Relaxed structures from a DFT study of gaseous GeMe3(CH2Ph); name: (benzyl)trimethylgermane

They can include metastable forms and fragments. An ion may have rearranged or come apart. Learned potentials proposed many of the starting structures.

The neutral form of GeMe3(CH2Ph) (10 C, 1 Ge and 16 H atoms, singlet), relaxed in ωB97X-D3(BJ):
27
pbc="F F F"
Ge 0.7 -0.676 1.322
C -1.128 -0.712 2.003
H -1.312 -1.641 2.563
H -1.847 -0.658 1.173
H -1.311 0.139 2.677
C 1.974 -0.738 2.802
H 1.827 0.117 3.479
H 3.009 -0.707 2.427
H 1.847 -1.663 3.384
C 0.987 -2.186 0.12
H 0.834 -3.137 0.653
H 0.284 -2.143 -0.724
H 2.012 -2.178 -0.281
C -1.26 1.654 -0.676
C -2.175 1.684 -1.73
C -1.836 1.142 -2.972
C -0.572 0.575 -3.147
C 0.34 0.547 -2.091
C 0.013 1.086 -0.837
C 0.972 0.998 0.317
H -1.536 2.08 0.294
H -3.16 2.135 -1.58
H -2.551 1.164 -3.798
H -0.291 0.152 -4.116
H 1.328 0.1 -2.238
H 0.835 1.841 1.011
H 2.016 1.022 -0.034

The cation of GeMe3(CH2Ph) (10 C, 1 Ge and 16 H atoms, charge +1, doublet), relaxed in ωB97X-D3(BJ):
27
pbc="F F F"
Ge 0.623 -0.786 1.316
C -1.208 -0.668 1.922
H -1.411 -1.533 2.573
H -1.914 -0.698 1.08
H -1.377 0.245 2.511
C 1.95 -0.663 2.716
H 1.775 0.215 3.354
H 2.966 -0.613 2.298
H 1.876 -1.567 3.341
C 0.953 -2.169 0.008
H 0.907 -3.144 0.519
H 0.194 -2.162 -0.787
H 1.953 -2.069 -0.439
C -1.231 1.648 -0.58
C -2.144 1.644 -1.612
C -1.797 1.071 -2.855
C -0.52 0.505 -3.06
C 0.402 0.504 -2.037
C 0.079 1.086 -0.764
C 1.02 1.074 0.301
H -1.485 2.092 0.386
H -3.133 2.087 -1.475
H -2.527 1.068 -3.669
H -0.267 0.075 -4.032
H 1.396 0.074 -2.184
H 0.849 1.77 1.131
H 2.073 0.912 0.039

The neutral form of GeMe2(CH2Ph) (9 C, 1 Ge and 13 H atoms, doublet), relaxed in ωB97X-D3(BJ):
23
pbc="F F F"
Ge -0.596 -1.391 1.699
C 1.355 -1.578 1.78
H 1.822 -0.736 1.244
H 1.699 -1.564 2.825
H 1.685 -2.518 1.314
C -1.106 0.334 2.481
H -0.597 1.144 1.933
H -2.192 0.495 2.417
H -0.804 0.381 3.538
C 0.774 -0.462 -1.505
C 1.429 0.605 -2.122
C 0.831 1.866 -2.167
C -0.431 2.046 -1.596
C -1.083 0.977 -0.98
C -0.493 -0.296 -0.924
C -1.167 -1.428 -0.203
H 1.252 -1.446 -1.473
H 2.414 0.449 -2.572
H 1.343 2.703 -2.65
H -0.913 3.027 -1.632
H -2.071 1.128 -0.534
H -2.262 -1.336 -0.241
H -0.888 -2.402 -0.632

The cation of GeMe2(CH2Ph) (9 C, 1 Ge and 13 H atoms, charge +1, singlet), relaxed in ωB97X-D3(BJ):
23
pbc="F F F"
Ge -0.27 -0.964 1.173
C -0.677 -0.016 2.79
H -0.601 -0.734 3.622
H 0.058 0.784 2.96
H -1.693 0.399 2.772
C 1.506 -1.628 0.903
H 1.837 -2.16 1.808
H 1.55 -2.302 0.037
H 2.184 -0.778 0.736
C 0.083 -0.38 -1.931
C 0.914 0.62 -2.414
C 0.888 1.906 -1.847
C 0.009 2.191 -0.809
C -0.846 1.19 -0.322
C -0.827 -0.108 -0.885
C -1.591 -1.225 -0.195
H 0.114 -1.382 -2.37
H 1.595 0.405 -3.242
H 1.552 2.684 -2.232
H -0.034 3.195 -0.38
H -1.583 1.438 0.449
H -2.609 -0.957 0.111
H -1.558 -2.177 -0.734

The anion of GeMe2(CH2Ph) (9 C, 1 Ge and 13 H atoms, charge -1, singlet), relaxed in ωB97X-D3(BJ):
23
pbc="F F F"
Ge -0.735 -1.631 1.848
C 1.288 -1.5 1.716
H 1.63 -0.599 1.175
H 1.705 -1.465 2.739
H 1.715 -2.389 1.218
C -1.044 0.306 2.38
H -0.463 1.021 1.77
H -2.113 0.576 2.308
H -0.744 0.432 3.436
C 0.773 -0.473 -1.461
C 1.432 0.597 -2.065
C 0.839 1.864 -2.113
C -0.425 2.033 -1.538
C -1.08 0.959 -0.935
C -0.503 -0.328 -0.878
C -1.175 -1.451 -0.186
H 1.256 -1.455 -1.424
H 2.424 0.442 -2.504
H 1.356 2.706 -2.585
H -0.908 3.016 -1.559
H -2.065 1.111 -0.482
H -2.271 -1.354 -0.234
H -0.893 -2.42 -0.626
